Relaxed structures: P42/mnm GeO2(100) on Fm-3m LiF(100)

5 cells of GeO2(100) on 8 of LiF(100), with [001] along [011]; the film is strained by +2.0% and −2.5% in the plane and +0.1% along its normal. The learned potential PET-MAD placed the film on the substrate, for up to three pairs of terminations. DFT then relaxed up to 6 Å on each side of the interface, with the rest of the substrate held and the rest of the film rigid, and the same atoms of each slab alone.

The interface (72 F, 40 Ge, 72 Li and 80 O atoms), relaxed in r2SCAN+rVV10:
264
Lattice="2.8046 0 0 0 22.4371 0 0 0 50.4" pbc="T T F"
Li 0.002 -0.002 7.541
F 1.407 1.402 7.459
Li 0.002 2.803 7.541
F 1.407 4.206 7.459
Li 0.002 5.607 7.541
F 1.407 7.011 7.459
Li 0.002 8.412 7.541
F 1.407 9.816 7.459
Li 0.002 11.217 7.541
F 1.407 12.62 7.459
Li 0.002 14.021 7.541
F 1.407 15.425 7.459
Li 0.002 16.826 7.541
F 1.407 18.23 7.459
Li 0.002 19.631 7.541
F 1.407 21.034 7.459
F 0.003 -0.001 9.485
Li 1.407 1.404 9.474
F 0.003 2.804 9.485
Li 1.407 4.209 9.474
F 0.003 5.609 9.485
Li 1.407 7.013 9.474
F 0.003 8.413 9.485
Li 1.407 9.818 9.474
F 0.003 11.218 9.485
Li 1.407 12.623 9.474
F 0.003 14.023 9.485
Li 1.407 15.427 9.474
F 0.003 16.827 9.485
Li 1.407 18.232 9.474
F 0.003 19.632 9.485
Li 1.407 21.036 9.474
Li 0 0 11.474
F 1.402 1.402 11.474
Li 0 2.805 11.474
F 1.402 4.207 11.474
Li 0 5.609 11.474
F 1.402 7.012 11.474
Li 0 8.414 11.474
F 1.402 9.816 11.474
Li 0 11.219 11.474
F 1.402 12.621 11.474
Li 0 14.023 11.474
F 1.402 15.425 11.474
Li 0 16.828 11.474
F 1.402 18.23 11.474
Li 0 19.632 11.474
F 1.402 21.035 11.474
F 0 0 13.457
Li 1.402 1.402 13.457
F 0 2.805 13.457
Li 1.402 4.207 13.457
F 0 5.609 13.457
Li 1.402 7.012 13.457
F 0 8.414 13.457
Li 1.402 9.816 13.457
F 0 11.219 13.457
Li 1.402 12.621 13.457
F 0 14.023 13.457
Li 1.402 15.425 13.457
F 0 16.828 13.457
Li 1.402 18.23 13.457
F 0 19.632 13.457
Li 1.402 21.035 13.457
Li 0 0 15.441
F 1.402 1.402 15.441
Li 0 2.805 15.441
F 1.402 4.207 15.441
Li 0 5.609 15.441
F 1.402 7.012 15.441
Li 0 8.414 15.441
F 1.402 9.816 15.441
Li 0 11.219 15.441
F 1.402 12.621 15.441
Li 0 14.023 15.441
F 1.402 15.425 15.441
Li 0 16.828 15.441
F 1.402 18.23 15.441
Li 0 19.632 15.441
F 1.402 21.035 15.441
F 0 0 17.424
Li 1.402 1.402 17.424
F 0 2.805 17.424
Li 1.402 4.207 17.424
F 0 5.609 17.424
Li 1.402 7.012 17.424
F 0 8.414 17.424
Li 1.402 9.816 17.424
F 0 11.219 17.424
Li 1.402 12.621 17.424
F 0 14.023 17.424
Li 1.402 15.425 17.424
F 0 16.828 17.424
Li 1.402 18.23 17.424
F 0 19.632 17.424
Li 1.402 21.035 17.424
Li 2.803 0.007 19.428
F 1.402 1.395 19.428
Li 2.802 2.79 19.424
F 1.401 4.206 19.418
Li 2.802 5.617 19.414
F 1.401 7.021 19.418
Li 2.803 8.412 19.415
F 1.402 9.802 19.415
Li 2.802 11.213 19.409
F 1.402 12.63 19.411
Li 2.803 14.035 19.414
F 1.401 15.427 19.418
Li 2.803 16.819 19.418
F 1.402 18.221 19.419
Li 2.802 19.638 19.417
F 1.402 21.049 19.425
F 2.803 2.783 21.411
Li 1.399 4.203 21.386
F 2.803 5.645 21.39
Li 1.399 7.022 21.425
Li 1.399 9.805 21.419
F 2.803 11.203 21.356
Li 1.399 12.638 21.382
F 2.803 14.053 21.424
Li 1.399 15.42 21.442
F 2.803 16.797 21.437
Li 1.399 18.21 21.4
F 2.803 19.639 21.371
Li 1.399 21.05 21.43
F 2.803 0.011 21.478
Li 1.399 1.4 21.471
F 2.803 8.403 21.459
F 1.399 4.239 23.283
Li 2.801 5.581 23.333
Li 2.801 11.235 23.263
F 1.399 12.592 23.29
F 1.399 18.251 23.335
Li 2.801 19.597 23.276
Li 2.8 2.869 23.398
F 1.4 9.868 23.427
F 1.4 20.965 23.439
Li 2.8 8.45 23.489
Li 2.801 13.967 23.456
Li 2.8 16.863 23.453
Li 2.801 22.429 23.528
F 1.401 1.449 23.578
F 1.4 6.97 23.565
F 1.4 15.405 23.631
O 2.797 3.749 25.53
O 2.799 17.288 25.538
O 2.801 8.432 25.573
O 2.804 12.851 25.581
O 0.002 21.93 25.601
Ge 1.395 3.252 26.52
Ge 1.399 7.813 26.491
Ge 1.402 12.291 26.536
Ge 1.397 16.735 26.495
Ge 1.404 21.304 26.514
O 2.801 6.712 27.235
O 0.002 20.185 27.232
O 2.797 2.211 27.328
O 0 11.202 27.288
O 2.799 15.676 27.286
O 1.397 4.555 27.836
O 1.401 18.019 27.84
O 1.397 0.059 27.915
O 1.401 9.037 27.883
O 1.396 13.534 27.889
Ge 2.8 0.979 28.731
Ge 2.8 5.472 28.672
Ge 2.803 9.957 28.7
Ge 2.799 14.45 28.711
Ge 2.804 18.936 28.669
O 1.397 6.327 29.542
O 1.402 19.794 29.54
O 1.397 1.83 29.594
O 1.401 10.811 29.568
O 1.396 15.299 29.578
O 2.8 4.083 30.024
O 2.8 8.571 30.039
O 2.8 13.062 30.042
O 2.8 17.551 30.028
O 2.8 22.029 30.048
Ge 1.397 3.232 30.905
Ge 1.397 7.719 30.905
Ge 1.397 12.207 30.905
Ge 1.397 16.694 30.905
Ge 1.397 21.182 30.905
O 2.8 2.404 31.799
O 2.8 6.891 31.799
O 2.8 11.379 31.799
O 2.8 15.866 31.799
O 2.8 20.354 31.799
O 1.398 0.161 32.213
O 1.398 4.648 32.213
O 1.398 9.136 32.213
O 1.398 13.623 32.213
O 1.398 18.111 32.213
Ge 2.8 0.987 33.108
Ge 2.8 5.474 33.108
Ge 2.8 9.962 33.108
Ge 2.8 14.449 33.108
Ge 2.8 18.937 33.108
O 1.397 1.816 34
O 1.397 6.303 34
O 1.397 10.791 34
O 1.397 15.278 34
O 1.397 19.765 34
O 2.8 4.059 34.416
O 2.8 8.547 34.416
O 2.8 13.034 34.416
O 2.8 17.522 34.416
O 2.8 22.009 34.416
Ge 1.397 3.232 35.309
Ge 1.397 7.719 35.309
Ge 1.397 12.207 35.309
Ge 1.397 16.694 35.309
Ge 1.397 21.182 35.309
O 2.8 2.404 36.203
O 2.8 6.891 36.203
O 2.8 11.379 36.203
O 2.8 15.866 36.203
O 2.8 20.354 36.203
O 1.398 0.161 36.617
O 1.398 4.648 36.617
O 1.398 9.136 36.617
O 1.398 13.623 36.617
O 1.398 18.111 36.617
Ge 2.8 0.987 37.512
Ge 2.8 5.474 37.512
Ge 2.8 9.962 37.512
Ge 2.8 14.449 37.512
Ge 2.8 18.937 37.512
O 1.398 1.828 38.391
O 1.398 6.315 38.391
O 1.398 10.803 38.391
O 1.398 15.29 38.391
O 1.398 19.778 38.391
O 2.799 4.072 38.844
O 2.799 8.559 38.844
O 2.799 13.047 38.844
O 2.799 17.534 38.844
O 2.799 22.022 38.844
Ge 1.397 3.229 39.718
Ge 1.397 7.716 39.718
Ge 1.397 12.203 39.718
Ge 1.397 16.691 39.718
Ge 1.397 21.178 39.718
O 2.799 2.314 40.554
O 2.799 6.802 40.554
O 2.799 11.289 40.554
O 2.799 15.777 40.554
O 2.799 20.264 40.554
O 1.397 4.477 41.123
O 1.397 8.964 41.123
O 1.397 13.451 41.123
O 1.397 17.939 41.123
O 1.397 22.426 41.123
Ge 2.798 1.059 41.907
Ge 2.798 5.547 41.907
Ge 2.798 10.034 41.907
Ge 2.798 14.521 41.907
Ge 2.798 19.009 41.907
O 1.395 1.573 42.901
O 1.395 6.061 42.901
O 1.395 10.548 42.901
O 1.395 15.036 42.901
O 1.395 19.523 42.901

The strained slab of P42/mnm GeO2(100) alone (40 Ge and 80 O atoms), relaxed in r2SCAN+rVV10:
120
Lattice="2.8046 0 0 0 22.4371 0 0 0 30.72" pbc="T T F"
O 2.798 3.837 6.678
O 2.798 8.324 6.679
O 2.797 12.811 6.678
O 2.798 17.299 6.679
O 2.798 21.786 6.679
Ge 1.396 3.318 7.667
Ge 1.395 7.805 7.667
Ge 1.395 12.293 7.667
Ge 1.396 16.78 7.667
Ge 1.396 21.267 7.667
O 2.799 2.246 8.454
O 2.798 6.734 8.454
O 2.798 11.221 8.454
O 2.798 15.709 8.454
O 2.798 20.196 8.454
O 1.395 0.084 9.019
O 1.395 4.571 9.019
O 1.395 9.059 9.019
O 1.395 13.546 9.019
O 1.396 18.034 9.019
Ge 2.798 0.998 9.853
Ge 2.798 5.486 9.853
Ge 2.798 9.973 9.853
Ge 2.798 14.461 9.853
Ge 2.798 18.948 9.853
O 1.396 1.843 10.729
O 1.395 6.33 10.729
O 1.395 10.817 10.729
O 1.396 15.305 10.728
O 1.396 19.792 10.729
O 2.798 4.087 11.182
O 2.798 8.574 11.182
O 2.798 13.061 11.181
O 2.798 17.549 11.182
O 2.798 22.036 11.182
Ge 1.396 3.242 12.057
Ge 1.396 7.729 12.057
Ge 1.396 12.217 12.057
Ge 1.396 16.704 12.057
Ge 1.396 21.192 12.057
O 2.798 2.414 12.951
O 2.798 6.901 12.951
O 2.798 11.389 12.951
O 2.798 15.876 12.951
O 2.798 20.364 12.951
O 1.396 0.171 13.364
O 1.396 4.658 13.364
O 1.396 9.146 13.364
O 1.396 13.633 13.364
O 1.396 18.121 13.364
Ge 2.798 0.997 14.259
Ge 2.798 5.484 14.259
Ge 2.798 9.972 14.259
Ge 2.798 14.459 14.259
Ge 2.798 18.947 14.259
O 1.396 1.826 15.152
O 1.396 6.313 15.152
O 1.396 10.801 15.152
O 1.396 15.288 15.152
O 1.396 19.776 15.152
O 2.798 4.069 15.568
O 2.798 8.557 15.568
O 2.798 13.044 15.568
O 2.798 17.532 15.568
O 2.798 22.019 15.568
Ge 1.396 3.242 16.461
Ge 1.396 7.729 16.461
Ge 1.396 12.217 16.461
Ge 1.396 16.704 16.461
Ge 1.396 21.192 16.461
O 2.798 2.414 17.355
O 2.798 6.901 17.355
O 2.798 11.389 17.355
O 2.798 15.876 17.355
O 2.798 20.364 17.355
O 1.396 0.171 17.768
O 1.396 4.658 17.768
O 1.396 9.146 17.768
O 1.396 13.633 17.768
O 1.396 18.121 17.768
Ge 2.798 0.997 18.663
Ge 2.798 5.484 18.663
Ge 2.798 9.972 18.663
Ge 2.798 14.459 18.663
Ge 2.798 18.947 18.663
O 1.396 1.838 19.543
O 1.396 6.325 19.543
O 1.396 10.813 19.543
O 1.396 15.3 19.543
O 1.396 19.788 19.543
O 2.798 4.082 19.996
O 2.798 8.569 19.996
O 2.798 13.057 19.996
O 2.798 17.544 19.996
O 2.798 22.032 19.996
Ge 1.395 3.239 20.87
Ge 1.395 7.726 20.87
Ge 1.395 12.213 20.87
Ge 1.395 16.701 20.87
Ge 1.395 21.188 20.87
O 2.797 2.324 21.706
O 2.797 6.812 21.706
O 2.797 11.299 21.706
O 2.797 15.787 21.706
O 2.797 20.274 21.706
O 1.396 -0.001 22.275
O 1.396 4.487 22.275
O 1.396 8.974 22.275
O 1.396 13.461 22.275
O 1.396 17.949 22.275
Ge 2.796 1.069 23.059
Ge 2.796 5.557 23.059
Ge 2.796 10.044 23.059
Ge 2.796 14.531 23.059
Ge 2.796 19.019 23.059
O 1.393 1.583 24.052
O 1.393 6.071 24.052
O 1.393 10.558 24.052
O 1.393 15.046 24.052
O 1.393 19.533 24.052
